Relaxed structures from a DFT study of an O vacancy near the interface of amorphous HfO2 on monolayer WSe2

They can include metastable forms and reference structures, such as a clean host or a free molecule. Learned potentials proposed many of the starting structures, and made any amorphous part.

A periodic cell (H8Hf50O103Se32W16, charge +2), relaxed in r2SCAN+rVV10:
209
Lattice="13.1978 0 0 0 11.4296 0 0 0 20.1295" pbc="T T T"
Se 5.354 6.403 1.547
Se 2.052 0.662 1.634
Se 5.362 0.686 1.616
Se 8.692 0.675 1.584
Se 11.983 0.676 1.608
Se 0.42 3.516 1.593
Se 3.698 3.482 1.624
Se 7.021 3.518 1.562
Se 10.355 3.515 1.586
Se 2.056 6.399 1.601
Se 8.698 6.389 1.573
Se 11.973 6.381 1.575
Se 0.419 9.257 1.595
Se 3.696 9.294 1.607
Se 7.042 9.302 1.598
Se 10.331 9.265 1.582
W 8.688 2.583 3.237
W 0.405 5.429 3.248
W 3.707 5.427 3.228
W 7.028 5.438 3.201
W 10.334 5.427 3.239
W 5.37 8.326 3.216
W 8.681 8.307 3.236
W 11.971 8.288 3.25
W 2.048 2.565 3.288
W 5.379 2.597 3.268
W 11.974 2.575 3.274
W 2.069 8.308 3.261
W 0.413 11.142 3.293
W 3.715 11.163 3.298
W 7.044 11.179 3.269
W 10.33 11.159 3.266
Se 5.371 6.402 4.835
Se 8.691 0.696 4.932
Se 0.405 3.548 4.943
Se 3.7 3.541 4.918
Se 10.315 3.541 4.921
Se 7.057 3.56 4.885
Se 2.054 6.386 4.891
Se 8.668 6.384 4.875
Se 11.963 6.387 4.922
Se 0.414 9.226 4.94
Se 3.735 9.236 4.929
Se 7.024 9.25 4.907
Se 10.322 9.241 4.923
Se 2.059 0.666 4.969
Se 5.401 0.707 4.957
Se 11.963 0.677 4.951
H 2.899 5.627 7.045
H 5.887 6.537 7.033
O 5.413 3.417 7.293
H 8.452 7.037 7.284
H 0.333 0.329 7.507
O 3.528 5.979 7.691
O 0.083 10.838 7.695
O 0.917 2.08 7.78
O 10.949 2.493 7.846
O 6.15 6.226 7.916
O 8.361 7.713 7.972
Hf 5.944 1.69 8.07
O 2.857 9.364 8.073
O 4.002 0.946 8.255
O 7.956 1.33 8.448
O 13.07 5.021 8.485
O 1.028 7.66 8.497
Hf 12.659 3.145 8.633
Hf 4.971 4.661 8.761
O 11.907 8.636 8.867
O 10.642 6.378 9.016
Hf 2.999 7.524 8.984
O 6.003 11.13 8.951
Hf 2.379 1.859 9.065
Hf 0.644 9.642 9.087
Hf 4.056 10.443 9.246
O 3.177 3.736 9.27
Hf 9.985 8.252 9.261
O 5.027 8.516 9.254
Hf 9.879 2 9.358
Hf 12.709 6.692 9.504
Hf 6.803 7.456 9.45
O 8.729 3.732 9.618
O 5.776 2.827 9.726
O 9.855 11.197 9.715
O 2.061 11.334 9.689
O 8.084 9.174 9.84
Hf 7.788 11.208 9.867
O 6.439 5.403 10.235
O 4.045 6.113 10.2
O 11.721 1.338 10.297
O 0.815 2.917 10.265
O 11.264 3.638 10.361
O 2.328 8.982 10.5
Hf 9.88 5.171 10.581
O 1.552 6.228 10.605
O 8.741 7.002 10.711
O 13.106 10.629 10.909
Hf 7.24 3.338 11.028
Hf 2.261 4.409 11.006
O 8.326 1.431 11.089
O 3.029 1.792 11.149
O 13.104 8.079 11.123
O 10.469 8.947 11.179
Hf 11.183 11.068 11.31
O 11.563 6.07 11.359
O 4.225 10.716 11.357
O 6.329 7.825 11.552
O 7.029 10.461 11.681
Hf 12.59 2.656 11.821
Hf 1.754 11.199 11.751
Hf 5.183 6.064 11.888
Hf 1.715 7.785 12.03
Hf 8.398 8.708 12.019
O 8.792 4.353 12.127
Hf 4.397 1.254 12.449
O 6.282 1.934 12.351
O 0.81 4.244 12.421
O 3.709 4.667 12.367
O 3.761 7.779 12.527
O 6.248 4.435 12.609
Hf 11.702 7.635 12.582
Hf 5.234 9.344 12.6
O 0.747 1.304 12.714
O 11.256 1.155 12.78
O 9.341 10.633 12.831
Hf 7.609 0.496 13.099
O 1.407 9.603 13.063
O 2.954 0.203 13.418
O 11.771 3.655 13.414
O 0.448 7.113 13.526
O 9.736 8.024 13.456
O 11.921 9.586 13.542
O 5.587 11.273 13.594
O 7.11 8.857 13.694
O 8.565 2.188 13.801
Hf 7.827 4.154 13.949
O 3.735 2.516 13.986
O 11.448 6.188 14.122
O 5.212 6.332 14.091
Hf 0.032 5.076 14.163
O 7.948 6.161 14.196
Hf 10.526 2.312 14.258
Hf 4.331 4.399 14.406
Hf 1.919 1.627 14.473
O 2.689 5.572 14.598
O 4.72 9.03 14.62
Hf 10.255 9.975 14.611
Hf 0.44 9.593 14.839
O 0.748 3.234 14.923
O 9.607 4.165 15.104
Hf 9.747 6.463 15.109
O 7.672 11.313 15.091
O 6.238 3.852 15.166
Hf 3.441 7.321 15.19
Hf 6.646 7.55 15.164
O 10.121 0.528 15.438
O 1.225 11.329 15.433
Hf 5.597 10.734 15.547
O 1.853 8.517 15.744
O 10.197 8.362 15.847
O 11.904 10.285 15.998
O 11.55 2.513 16.076
O 13.065 5.263 16.258
O 5.104 7.179 16.42
O 2.412 2.098 16.483
O 8.07 6.999 16.512
O 6.661 9.339 16.548
O 6.062 1.089 16.633
O 4.302 4.256 16.717
O 3.994 11.044 16.823
Hf 8.304 0.739 16.904
O 8.136 2.807 16.885
Hf 0.253 3.272 16.949
O 10.213 5.663 16.985
O 2.796 6.548 17.021
Hf 11.534 0.584 17.122
O 12.682 7.963 17.124
Hf 6.267 3.534 17.187
Hf 10.093 3.579 17.213
Hf 2.044 0.135 17.418
O 0.161 1.227 17.583
Hf 10.934 8.959 17.645
O 9.253 10.245 17.555
O 10.01 1.554 17.947
Hf 1.55 7.939 17.856
Hf 12.194 6.057 17.983
Hf 3.234 3.099 18.118
O 6.504 5.33 18.088
Hf 4.524 6.272 18.082
O 11.872 4.016 18.196
Hf 8.537 6.356 18.318
O 1.408 9.914 18.256
Hf 5.154 0.506 18.433
O 1.433 3.744 18.411
Hf 7.271 9.605 18.443
O 7.312 0.245 18.606
O 5.264 2.611 18.651
O 10.501 7.343 18.709
O 11.81 10.558 18.666
O 3.16 1.118 18.814
O 9.071 4.414 18.907
O 3.607 7.939 18.892
H 12.757 10.437 18.884
O 0.62 6.593 18.958
O 5.412 10.023 18.998
H 4.117 8.761 19.093
O 3.532 4.923 19.244
O 7.641 7.834 19.177
H 2.622 5.181 19.485
H 8.678 3.881 19.61

A periodic cell (H8Hf50O103Se32W16, charge +2), relaxed in HSE06+D3(BJ):
209
Lattice="13.1978 0 0 0 11.4296 0 0 0 20.1295" pbc="T T T"
Se 2.068 0.656 1.643
Se 5.375 0.681 1.635
Se 8.704 0.67 1.598
Se 11.996 0.67 1.617
Se 0.433 3.511 1.604
Se 3.715 3.481 1.638
Se 7.035 3.515 1.582
Se 10.366 3.511 1.601
Se 2.07 6.393 1.616
Se 5.37 6.395 1.572
Se 8.709 6.384 1.594
Se 11.985 6.376 1.59
Se 0.435 9.251 1.608
Se 3.712 9.286 1.619
Se 7.054 9.295 1.615
Se 10.343 9.259 1.597
W 8.7 2.577 3.239
W 0.419 5.423 3.246
W 3.722 5.423 3.232
W 7.042 5.432 3.21
W 10.347 5.423 3.242
W 5.384 8.32 3.22
W 8.693 8.301 3.238
W 11.985 8.283 3.247
W 2.064 2.561 3.283
W 5.392 2.593 3.269
W 11.988 2.57 3.27
W 2.084 8.302 3.26
W 0.428 11.138 3.288
W 3.727 11.156 3.296
W 7.057 11.173 3.269
W 10.343 11.154 3.263
Se 5.386 6.399 4.83
Se 2.071 0.663 4.949
Se 5.411 0.701 4.937
Se 8.706 0.69 4.918
Se 11.977 0.672 4.931
Se 0.421 3.541 4.923
Se 3.713 3.535 4.903
Se 10.331 3.534 4.906
Se 7.069 3.551 4.878
Se 2.066 6.38 4.877
Se 8.683 6.38 4.867
Se 11.979 6.382 4.906
Se 0.428 9.223 4.922
Se 3.747 9.231 4.914
Se 7.037 9.246 4.894
Se 10.338 9.237 4.906
H 2.946 5.649 6.979
H 5.919 6.496 7.033
O 5.394 3.425 7.3
H 8.445 7.053 7.277
H 0.316 0.31 7.514
O 3.529 5.97 7.674
O 0.073 10.821 7.695
O 0.901 2.08 7.792
O 10.928 2.501 7.856
O 6.159 6.212 7.926
O 8.354 7.721 7.967
O 2.861 9.38 8.048
Hf 5.93 1.702 8.071
O 3.988 0.954 8.258
O 7.941 1.333 8.445
O 13.044 5.013 8.485
O 1.025 7.656 8.501
Hf 12.64 3.141 8.635
Hf 4.949 4.665 8.769
Hf 3.01 7.548 8.931
O 11.894 8.616 8.865
O 10.624 6.369 9.016
O 5.988 11.154 8.957
Hf 2.365 1.858 9.068
Hf 0.63 9.632 9.091
O 5.038 8.544 9.205
Hf 4.047 10.451 9.239
O 3.161 3.738 9.3
Hf 9.972 8.238 9.263
Hf 9.854 2.008 9.36
Hf 6.786 7.474 9.442
Hf 12.702 6.685 9.498
O 8.707 3.733 9.635
O 5.765 2.835 9.724
O 9.836 11.217 9.722
O 2.052 11.326 9.69
O 8.077 9.181 9.833
Hf 7.773 11.216 9.864
O 4.057 6.183 10.167
O 11.697 1.346 10.303
O 0.79 2.907 10.268
O 6.412 5.393 10.258
O 11.242 3.64 10.371
O 2.342 8.956 10.468
Hf 9.864 5.174 10.579
O 1.521 6.195 10.627
O 8.732 7.015 10.705
O 13.092 10.639 10.901
Hf 7.213 3.347 11.041
Hf 2.215 4.387 11.023
O 8.3 1.437 11.085
O 13.101 8.084 11.11
O 3.002 1.766 11.151
O 10.46 8.959 11.175
O 11.543 6.083 11.348
Hf 11.168 11.076 11.305
O 4.229 10.712 11.355
O 6.312 7.844 11.53
O 7.037 10.466 11.684
Hf 12.565 2.641 11.828
Hf 1.734 11.218 11.753
Hf 5.166 6.089 11.873
Hf 1.712 7.777 12.005
Hf 8.399 8.722 12.017
O 8.745 4.379 12.125
O 3.702 4.689 12.33
Hf 4.388 1.236 12.441
O 6.267 1.932 12.351
O 0.787 4.199 12.444
O 3.75 7.791 12.545
Hf 11.705 7.635 12.578
Hf 5.237 9.348 12.609
O 0.73 1.299 12.726
O 6.2 4.436 12.653
O 11.246 1.152 12.786
O 9.339 10.637 12.84
O 1.405 9.598 13.044
Hf 7.602 0.504 13.098
O 2.94 0.215 13.414
O 11.738 3.647 13.41
O 0.45 7.048 13.474
O 9.74 8.043 13.459
O 11.939 9.569 13.552
O 5.58 11.273 13.594
O 7.109 8.853 13.679
O 8.559 2.201 13.785
O 3.735 2.527 13.961
Hf 7.828 4.168 13.959
O 11.43 6.195 14.115
O 5.235 6.365 14.071
Hf 13.18 5.057 14.159
O 7.957 6.168 14.217
Hf 10.508 2.304 14.269
Hf 4.391 4.4 14.343
Hf 1.924 1.656 14.473
O 2.771 5.551 14.6
O 4.737 9.037 14.627
Hf 10.274 9.966 14.603
Hf 0.463 9.628 14.828
O 0.725 3.23 14.939
O 9.596 4.156 15.114
Hf 9.743 6.475 15.126
O 7.654 11.339 15.088
O 6.252 3.854 15.192
Hf 3.454 7.316 15.167
Hf 6.648 7.568 15.17
O 10.118 0.52 15.439
O 1.243 11.351 15.43
Hf 5.601 10.747 15.554
O 1.836 8.503 15.712
O 10.204 8.368 15.851
O 11.912 10.289 15.993
O 11.533 2.511 16.086
O 13.039 5.26 16.253
O 5.106 7.174 16.41
O 2.435 2.1 16.477
O 8.073 7.021 16.522
O 6.664 9.354 16.551
O 6.072 1.079 16.657
O 4.329 4.277 16.765
O 4.004 11.054 16.833
Hf 8.302 0.731 16.917
O 8.138 2.797 16.907
Hf 0.236 3.28 16.961
O 10.193 5.656 16.993
O 2.791 6.56 16.997
Hf 11.533 0.584 17.12
O 12.673 7.959 17.142
Hf 6.275 3.54 17.214
Hf 10.085 3.573 17.234
Hf 2.053 0.148 17.415
O 0.16 1.232 17.568
Hf 10.934 8.96 17.649
O 9.255 10.246 17.559
Hf 1.548 7.936 17.844
O 10.011 1.547 17.949
Hf 12.189 6.067 17.991
Hf 3.238 3.101 18.125
O 6.514 5.34 18.098
Hf 4.506 6.24 18.05
O 11.866 4.021 18.2
O 1.411 9.914 18.221
Hf 8.533 6.36 18.323
Hf 5.159 0.5 18.447
O 1.435 3.731 18.407
Hf 7.269 9.604 18.453
O 7.317 0.231 18.62
O 5.268 2.601 18.659
O 10.513 7.34 18.706
O 11.822 10.557 18.66
O 3.165 1.121 18.815
H 12.771 10.427 18.847
O 9.07 4.421 18.923
O 0.621 6.594 18.949
O 3.6 7.911 18.887
O 5.417 10.017 19.005
H 4.108 8.723 19.096
O 7.689 7.852 19.197
O 3.526 4.918 19.26
H 2.629 5.18 19.519
H 8.713 3.907 19.653

A periodic cell (H8Hf50O103Se32W16, charge +1, net moment 1 μB), relaxed in HSE06+D3(BJ):
209
Lattice="13.1978 0 0 0 11.4296 0 0 0 20.1295" pbc="T T T"
Se 8.646 0.679 1.541
Se 6.963 3.524 1.534
Se 10.311 3.513 1.548
Se 8.628 6.411 1.517
Se 10.292 9.267 1.546
Se 2.005 0.666 1.621
Se 5.3 0.699 1.601
Se 11.944 0.678 1.582
Se 0.377 3.519 1.579
Se 3.637 3.499 1.611
Se 2.012 6.395 1.598
Se 5.273 6.39 1.562
Se 11.938 6.383 1.553
Se 0.382 9.254 1.588
Se 3.63 9.293 1.62
Se 6.993 9.275 1.557
W 5.327 2.606 3.233
W 8.637 2.587 3.183
W 11.924 2.578 3.235
W 0.358 5.429 3.225
W 3.648 5.423 3.228
W 6.976 5.444 3.162
W 10.275 5.434 3.177
W 5.315 8.321 3.191
W 8.638 8.31 3.184
W 11.92 8.29 3.212
W 6.995 11.176 3.206
W 10.28 11.161 3.215
W 2 2.567 3.265
W 2.016 8.3 3.254
W 0.365 11.144 3.264
W 3.664 11.167 3.275
Se 7.013 3.563 4.828
Se 5.331 6.403 4.806
Se 8.621 6.391 4.811
Se 6.984 9.256 4.839
Se 2.007 0.668 4.93
Se 5.365 0.706 4.893
Se 8.636 0.699 4.86
Se 11.905 0.678 4.898
Se 0.349 3.544 4.901
Se 3.657 3.53 4.891
Se 10.258 3.55 4.855
Se 1.995 6.38 4.877
Se 11.896 6.384 4.864
Se 0.352 9.228 4.902
Se 3.689 9.239 4.897
Se 10.27 9.248 4.862
H 5.878 6.599 7.037
H 2.902 5.653 7.051
O 5.431 3.432 7.288
H 8.483 7.067 7.299
H 0.366 0.325 7.516
O 3.537 6.002 7.684
O 0.124 10.832 7.674
O 0.94 2.097 7.79
O 10.963 2.545 7.841
O 6.156 6.278 7.904
O 8.391 7.746 7.976
Hf 5.959 1.723 8.097
O 2.93 9.361 8.064
O 4.028 0.963 8.265
O 7.97 1.348 8.448
O 13.086 5.035 8.508
O 1.044 7.691 8.502
Hf 12.681 3.156 8.643
Hf 4.993 4.698 8.753
O 11.922 8.656 8.887
O 10.665 6.401 9.01
Hf 3.013 7.547 8.996
O 6.024 11.159 8.968
Hf 2.403 1.874 9.077
Hf 0.647 9.658 9.104
O 3.217 3.739 9.28
Hf 10.002 8.267 9.292
O 5.053 8.522 9.292
Hf 4.082 10.452 9.26
Hf 9.906 2.03 9.355
Hf 12.731 6.714 9.52
Hf 6.831 7.486 9.469
O 8.758 3.757 9.623
O 5.815 2.883 9.722
O 9.876 11.248 9.729
O 2.084 11.336 9.68
O 8.113 9.207 9.848
Hf 7.81 11.235 9.883
O 11.774 1.375 10.242
O 6.447 5.47 10.21
O 4.035 6.091 10.203
O 0.859 2.952 10.265
O 11.289 3.664 10.37
O 2.345 8.995 10.485
Hf 9.913 5.203 10.58
O 1.563 6.263 10.606
O 8.784 7.042 10.708
O 13.122 10.661 10.904
Hf 7.281 3.343 11.037
Hf 2.293 4.457 11
O 8.354 1.462 11.08
O 3.056 1.75 11.142
O 13.128 8.102 11.136
O 10.487 9 11.197
Hf 11.21 11.126 11.312
O 11.577 6.117 11.351
O 4.268 10.711 11.368
O 6.376 7.845 11.575
O 7.077 10.491 11.702
Hf 12.627 2.696 11.819
Hf 1.775 11.229 11.751
Hf 5.194 6.086 11.893
Hf 1.737 7.818 12.043
O 8.822 4.397 12.118
Hf 8.447 8.755 12.056
O 6.303 1.926 12.334
O 0.856 4.272 12.429
O 3.728 4.691 12.373
Hf 4.423 1.244 12.458
O 3.809 7.806 12.482
O 6.297 4.465 12.564
Hf 11.719 7.67 12.613
Hf 5.269 9.344 12.624
O 0.763 1.319 12.714
O 11.264 1.253 12.7
O 9.367 10.649 12.89
O 1.441 9.622 13.043
Hf 7.65 0.512 13.132
O 2.968 0.211 13.412
O 11.824 3.695 13.41
O 0.471 7.138 13.532
O 9.749 8.025 13.472
O 11.944 9.582 13.57
O 5.611 11.28 13.619
O 7.136 8.887 13.721
O 8.589 2.226 13.763
Hf 7.859 4.187 13.934
O 3.729 2.516 13.961
O 11.475 6.202 14.123
O 5.23 6.33 14.099
Hf 10.55 2.372 14.25
Hf 0.057 5.087 14.187
O 7.963 6.174 14.278
Hf 4.342 4.386 14.419
Hf 1.927 1.631 14.48
O 2.708 5.583 14.646
O 4.768 9.01 14.663
Hf 10.296 9.998 14.721
Hf 0.479 9.576 14.836
O 0.74 3.23 14.94
O 6.269 3.806 15.086
O 9.617 4.178 15.098
O 7.692 11.35 15.123
Hf 9.792 6.46 15.15
Hf 6.666 7.564 15.171
O 10.289 0.594 15.268
Hf 3.47 7.286 15.299
O 1.298 11.305 15.425
Hf 5.612 10.749 15.575
O 1.858 8.47 15.775
O 10.321 8.305 15.862
O 12.038 10.267 15.979
O 11.519 2.554 16.116
O 13.048 5.248 16.276
O 5.186 7.121 16.448
O 2.361 2.073 16.487
O 4.285 4.018 16.548
O 8.103 7.139 16.561
O 6.085 1.096 16.688
O 6.624 9.395 16.657
O 4.019 11.072 16.845
O 8.154 2.753 16.884
Hf 8.322 0.669 16.972
Hf 0.229 3.252 16.967
O 10.172 5.659 17.012
Hf 11.464 0.546 17.09
Hf 6.244 3.399 17.085
O 2.943 6.607 17.134
O 9.684 10.484 17.116
O 12.709 7.942 17.198
Hf 10.062 3.6 17.258
Hf 1.989 0.144 17.424
O 0.128 1.193 17.577
Hf 10.992 8.924 17.669
Hf 1.593 7.912 17.912
O 9.991 1.56 17.974
O 6.576 5.153 17.973
Hf 12.189 6.045 18.034
Hf 3.246 3.127 18.076
O 11.861 4.014 18.234
Hf 4.809 6.453 18.259
O 1.444 9.899 18.273
Hf 5.096 0.528 18.448
O 1.457 3.776 18.389
Hf 8.383 6.443 18.357
O 7.329 -0.001 18.587
Hf 6.921 9.41 18.64
O 5.253 2.583 18.657
O 10.539 7.306 18.74
O 11.835 10.542 18.68
O 3.137 1.14 18.8
O 9.059 4.509 18.943
O 6.568 7.447 18.941
H 12.78 10.447 18.884
O 0.631 6.569 18.995
O 3.572 7.979 19.013
O 3.709 4.947 19.16
O 5.2 10.089 19.209
H 3.977 8.824 19.288
H 2.81 5.26 19.35
H 8.53 3.981 19.549

A periodic cell (H8Hf50O103Se32W16), relaxed in HSE06+D3(BJ):
209
Lattice="13.1978 0 0 0 11.4296 0 0 0 20.1295" pbc="T T T"
Se 8.66 0.702 1.534
Se 6.979 3.549 1.531
Se 10.324 3.541 1.54
Se 8.639 6.439 1.52
Se 7.016 9.297 1.548
Se 10.307 9.285 1.54
Se 2.023 0.69 1.613
Se 5.32 0.722 1.598
Se 11.961 0.701 1.572
Se 0.394 3.546 1.574
Se 3.658 3.525 1.606
Se 2.03 6.419 1.595
Se 5.287 6.414 1.558
Se 11.958 6.406 1.556
Se 0.398 9.276 1.582
Se 3.652 9.318 1.609
W 5.346 2.629 3.232
W 8.653 2.612 3.179
W 11.939 2.603 3.228
W 3.663 5.449 3.227
W 0.378 5.453 3.225
W 6.989 5.466 3.162
W 10.293 5.458 3.175
W 2.035 8.325 3.247
W 5.338 8.348 3.185
W 8.654 8.338 3.184
W 11.938 8.314 3.213
W 7.012 11.194 3.202
W 10.298 11.181 3.207
W 2.018 2.591 3.258
W 0.383 11.168 3.256
W 3.682 11.191 3.267
Se 7.03 3.586 4.829
Se 5.346 6.43 4.803
Se 8.637 6.415 4.809
Se 7 9.28 4.842
Se 2.025 0.691 4.923
Se 5.382 0.727 4.889
Se 8.655 0.72 4.852
Se 11.922 0.702 4.889
Se 0.366 3.565 4.896
Se 3.673 3.553 4.886
Se 10.276 3.573 4.85
Se 2.013 6.408 4.875
Se 11.914 6.407 4.863
Se 0.373 9.254 4.898
Se 3.709 9.265 4.885
Se 10.288 9.274 4.862
H 5.883 6.578 7.04
H 2.885 5.548 7.061
O 5.438 3.411 7.293
H 8.484 7.048 7.305
H 0.342 0.255 7.569
O 3.538 5.94 7.646
O 0.083 10.769 7.738
O 0.929 2.057 7.797
O 10.966 2.511 7.853
O 6.14 6.264 7.916
O 3.137 9.302 7.946
O 8.389 7.724 7.984
Hf 5.963 1.704 8.107
O 4.03 0.946 8.271
O 7.974 1.319 8.453
O 13.095 5.009 8.458
O 1.06 7.691 8.494
Hf 12.679 3.135 8.648
Hf 4.982 4.674 8.759
Hf 3.049 7.554 8.903
O 11.901 8.603 8.88
O 10.656 6.354 8.996
O 6.025 11.144 8.983
Hf 2.396 1.838 9.078
Hf 0.556 9.61 9.207
O 3.212 3.703 9.284
Hf 9.989 8.22 9.313
Hf 4.092 10.424 9.255
Hf 9.898 1.998 9.364
O 5.104 8.503 9.354
Hf 12.741 6.667 9.499
Hf 6.836 7.463 9.49
O 8.766 3.736 9.629
O 5.82 2.865 9.727
O 9.871 11.22 9.749
O 2.08 11.29 9.672
O 8.117 9.177 9.866
Hf 7.813 11.206 9.898
O 6.426 5.452 10.215
O 3.994 6.079 10.186
O 11.729 1.363 10.291
O 0.849 2.918 10.268
O 11.322 3.672 10.37
O 2.382 8.945 10.391
Hf 9.929 5.177 10.585
O 1.48 6.197 10.628
O 8.804 7.015 10.729
O 13.103 10.685 10.945
Hf 2.279 4.429 11.006
O 8.366 1.446 11.083
O 3.041 1.716 11.144
Hf 7.285 3.327 11.051
O 13.153 8.143 11.072
O 10.49 8.984 11.204
O 11.599 6.137 11.323
O 4.265 10.692 11.377
Hf 11.174 11.115 11.374
O 6.403 7.811 11.604
O 7.086 10.47 11.714
Hf 12.622 2.685 11.846
Hf 1.778 11.262 11.758
Hf 5.173 6.076 11.886
Hf 1.761 7.798 11.986
O 8.821 4.386 12.113
Hf 8.451 8.731 12.09
O 6.304 1.902 12.316
O 3.71 4.695 12.377
O 3.816 7.799 12.44
Hf 4.429 1.23 12.462
O 0.871 4.213 12.453
O 6.281 4.443 12.562
Hf 11.743 7.68 12.6
Hf 5.271 9.327 12.624
O 0.759 1.311 12.739
O 11.263 1.254 12.748
O 9.38 10.651 12.898
O 1.477 9.612 12.992
Hf 7.655 0.506 13.138
O 2.97 0.222 13.416
O 11.816 3.712 13.412
O 0.5 7.098 13.448
O 9.786 8.047 13.499
O 11.954 9.588 13.525
O 5.605 11.27 13.614
O 7.128 8.881 13.74
O 8.556 2.242 13.764
Hf 7.849 4.22 13.938
O 3.754 2.525 13.958
O 11.507 6.228 14.118
O 5.22 6.338 14.078
Hf 0.076 5.089 14.203
O 7.987 6.213 14.21
Hf 10.527 2.401 14.267
Hf 4.341 4.403 14.44
Hf 1.95 1.656 14.5
O 2.698 5.595 14.658
O 4.725 9.01 14.652
Hf 0.488 9.652 14.781
Hf 10.315 10.014 14.771
O 0.739 3.22 14.949
O 6.274 3.902 15.123
O 9.593 4.196 15.08
Hf 9.814 6.477 15.147
O 7.672 11.342 15.106
Hf 6.664 7.532 15.18
O 10.203 0.638 15.291
Hf 3.427 7.308 15.315
O 1.355 11.322 15.425
Hf 5.616 10.731 15.57
O 1.749 8.455 15.763
O 10.287 8.327 15.929
O 12.068 10.38 15.858
O 11.517 2.566 16.106
O 13.104 5.248 16.285
O 5.16 7.086 16.434
O 2.371 2.071 16.501
O 4.261 3.999 16.544
O 8.085 6.97 16.552
O 6.649 9.345 16.605
O 6.071 1.101 16.651
Hf 8.32 0.737 16.914
O 8.138 2.812 16.894
O 10.359 5.648 16.912
O 4.023 11.04 16.852
Hf 0.218 3.254 16.985
Hf 11.444 0.524 17.097
Hf 6.23 3.456 17.125
O 2.906 6.67 17.143
O 9.663 10.516 17.065
Hf 10.077 3.639 17.264
Hf 1.985 0.15 17.439
O 12.563 7.979 17.374
O 0.116 1.174 17.574
Hf 1.511 7.944 17.921
Hf 10.685 8.854 17.858
O 9.985 1.585 17.962
Hf 3.249 3.118 18.097
O 6.48 5.17 18.077
Hf 12.181 6.054 18.066
O 11.872 3.987 18.253
Hf 4.773 6.511 18.283
O 1.385 9.926 18.292
Hf 5.115 0.507 18.432
O 1.45 3.726 18.424
Hf 8.345 6.543 18.439
O 7.354 0.038 18.527
Hf 7.047 9.435 18.575
O 11.759 10.474 18.644
O 5.255 2.578 18.668
O 3.149 1.125 18.807
O 10.481 7.094 18.848
H 12.711 10.317 18.785
O 9.06 4.558 18.915
O 6.525 7.511 18.939
O 0.676 6.543 19.011
O 3.542 8.051 19.012
O 3.656 4.984 19.139
O 5.282 10.112 19.219
H 2.739 5.286 19.262
H 3.986 8.887 19.258
H 8.482 4.008 19.451
